Relaxed structures: Pnma Tl2BeF4(100) on P63/mmc WSe2(0001)

1 cell of Tl2BeF4(100) on 6 of WSe2(0001), with [010] along [1-100]; the film is strained by −0.3% and −2.8% in the plane and +1.8% along its normal. The learned potential PET-MAD placed the film on the substrate, for up to three pairs of terminations. DFT then relaxed up to 6 Å on each side of the interface, with the rest of the substrate held and the rest of the film rigid, and the same atoms of each slab alone.

The interface (10 Be, 40 F, 48 Se, 20 Tl and 24 W atoms), relaxed in r2SCAN+rVV10:
142
Lattice="0 5.7146 0 -9.8979 0 0 0 0 60.48" pbc="T T F"
Se -8.242 0.946 7.51
Se -4.942 0.946 7.51
Se -1.643 0.946 7.51
Se -9.892 3.803 7.51
Se -6.592 3.803 7.51
Se -3.293 3.803 7.51
W -9.894 1.898 9.173
W -6.595 1.898 9.173
W -3.296 1.898 9.173
W -8.245 4.755 9.173
W -4.945 4.755 9.173
W -1.646 4.755 9.173
Se -8.245 0.945 10.834
Se -4.945 0.945 10.834
Se -1.646 0.945 10.834
Se -9.894 3.803 10.834
Se -6.595 3.803 10.834
Se -3.296 3.803 10.834
Se -6.599 1.905 14.149
Se -3.299 1.905 14.149
Se 0 1.905 14.149
Se -8.248 4.762 14.149
Se -4.949 4.762 14.149
Se -1.65 4.762 14.149
W -8.248 0.952 15.816
W -4.949 0.952 15.816
W -1.65 0.952 15.816
W -6.599 3.81 15.816
W -3.299 3.81 15.816
W 0 3.81 15.816
Se -6.599 1.905 17.482
Se -3.299 1.905 17.482
Se 0 1.905 17.482
Se -8.248 4.762 17.482
Se -4.949 4.762 17.482
Se -1.65 4.762 17.482
Se -8.248 0.952 20.691
Se -4.949 0.952 20.691
Se -1.65 0.952 20.691
Se -6.599 3.81 20.691
Se -3.299 3.81 20.691
Se 0 3.81 20.691
W -6.599 1.905 22.357
W -3.299 1.905 22.357
W 0 1.905 22.357
W -8.248 4.762 22.357
W -4.949 4.762 22.357
W -1.65 4.762 22.357
Se -8.248 0.952 24.024
Se -4.949 0.952 24.024
Se -1.65 0.952 24.024
Se -6.599 3.81 24.024
Se -3.299 3.81 24.024
Se 0 3.81 24.024
Se -8.23 2.813 27.332
Se -4.947 2.812 27.344
Se -1.648 2.812 27.334
Se -9.886 5.664 27.336
Se -6.585 5.669 27.345
Se -3.293 5.661 27.34
W -3.3 1.85 28.998
W -9.882 1.864 28.986
W -6.593 1.857 29.011
W -8.232 4.71 29.004
W -4.939 4.713 29.012
W -1.641 4.716 29.004
Se -1.646 2.791 30.643
Se -9.876 5.683 30.65
Se -8.243 2.811 30.676
Se -4.941 2.806 30.679
Se -6.591 5.665 30.681
Se -3.289 5.666 30.68
Tl -1.017 4.295 33.552
F -8.121 4.379 33.863
Tl -5.317 4.353 34.586
F -2.343 0.366 34.654
F -2.812 2.884 34.67
F -4.721 1.234 34.886
Be -3.236 1.496 35.237
Be -8.239 4.338 35.375
F -9.75 4.327 35.819
F -7.58 3.072 35.977
F -7.59 5.585 36.032
Tl -9.818 1.463 36.179
F -3.039 1.52 36.788
Tl -2.331 4.348 37.118
Tl -5.864 1.482 37.292
F -5.067 4.349 37.589
Tl -8.097 4.335 38.59
F -0.668 0.219 38.671
F -0.666 2.741 38.66
F -8.414 1.475 38.774
Be -4.946 4.342 39.134
Be -9.891 1.482 39.268
F -3.465 4.356 39.608
F -5.622 3.077 39.711
F -5.596 5.609 39.729
Tl -3.204 1.47 39.868
F -0.115 1.491 40.812
Tl -1.028 4.324 41.013
Tl -7.222 1.509 41.248
F -8.135 4.34 41.451
Tl -5.048 4.362 42.391
F -2.658 0.221 42.531
F -2.627 2.752 42.55
F -4.785 1.477 42.654
Be -8.258 4.351 42.995
Be -3.307 1.491 43.135
F -9.736 4.34 43.474
F -7.615 3.078 43.599
F -7.571 5.609 43.581
Tl -0.1 1.507 43.737
F -3.181 1.481 44.679
Tl -2.272 4.366 44.88
Tl -5.976 1.465 45.115
F -5.064 4.348 45.316
Tl -8.153 4.327 46.263
F -0.676 0.22 46.415
F -0.645 2.75 46.399
F -8.413 1.497 46.519
Be -4.942 4.34 46.86
Be -9.891 1.482 47.002
F -3.462 4.337 47.335
Tl -3.157 1.486 47.517
F -5.62 3.077 47.456
F -5.616 5.601 47.465
F -0.128 1.484 48.544
Tl -0.945 4.338 48.875
Tl -7.27 1.48 49.056
F -7.967 4.33 49.42
Tl -4.948 4.335 49.978
F -2.779 0.229 50.086
F -2.776 2.729 50.081
F -4.915 1.481 50.626
Be -3.354 1.481 50.811
Be -8.146 4.329 50.972
F -9.652 4.309 51.317
Tl -0.39 1.483 51.478
F -7.437 3.052 51.54
F -7.471 5.626 51.538
F -3.001 1.49 52.285
Tl -6.018 1.47 52.886

The strained slab of Pnma Tl2BeF4(100) alone (10 Be, 40 F and 20 Tl atoms), relaxed in r2SCAN+rVV10:
70
Lattice="0 5.7146 0 -9.8979 0 0 0 0 33.6" pbc="T T F"
Tl -1.07 4.263 7.033
F -7.955 4.315 7.601
F -2.361 0.247 8.337
F -2.656 2.796 8.345
Tl -5.342 4.308 8.421
F -4.689 1.261 8.588
Be -3.19 1.44 8.914
Be -8.291 4.292 9.07
F -9.85 4.28 9.277
F -7.701 3.042 9.787
F -7.713 5.538 9.811
Tl -9.896 1.428 9.899
F -3.004 1.462 10.47
Tl -2.31 4.303 10.813
Tl -5.889 1.445 11.003
F -5.064 4.315 11.332
Tl -8.095 4.303 12.339
F -0.663 0.186 12.413
F -0.658 2.709 12.404
F -8.4 1.443 12.531
Be -4.934 4.309 12.878
Be -9.881 1.448 13.009
F -3.455 4.322 13.35
F -5.612 3.044 13.453
F -5.586 5.575 13.47
Tl -3.194 1.437 13.609
F -0.105 1.458 14.554
Tl -1.018 4.291 14.755
Tl -7.212 1.476 14.989
F -8.125 4.306 15.192
Tl -5.038 4.329 16.133
F -2.648 0.188 16.272
F -2.617 2.719 16.291
F -4.775 1.444 16.396
Be -8.248 4.318 16.737
Be -3.297 1.457 16.876
F -9.726 4.307 17.216
F -7.605 3.045 17.341
F -7.561 5.576 17.323
Tl -0.089 1.474 17.478
F -3.171 1.448 18.42
Tl -2.262 4.333 18.621
Tl -5.965 1.431 18.856
F -5.054 4.314 19.057
Tl -8.143 4.294 20.004
F -0.635 2.717 20.14
F -0.666 0.187 20.157
F -8.403 1.464 20.261
Be -4.932 4.307 20.601
Be -9.881 1.448 20.744
F -3.452 4.304 21.076
F -5.61 3.044 21.197
F -5.606 5.568 21.206
Tl -3.147 1.453 21.259
F -0.118 1.451 22.286
Tl -0.935 4.305 22.616
Tl -7.26 1.446 22.797
F -7.957 4.297 23.161
Tl -4.938 4.302 23.72
F -2.768 0.196 23.827
F -2.766 2.695 23.822
F -4.905 1.448 24.368
Be -3.344 1.448 24.552
Be -8.136 4.296 24.714
F -9.642 4.275 25.058
Tl -0.38 1.449 25.219
F -7.427 3.019 25.281
F -7.461 5.593 25.279
F -2.991 1.457 26.027
Tl -6.008 1.437 26.628
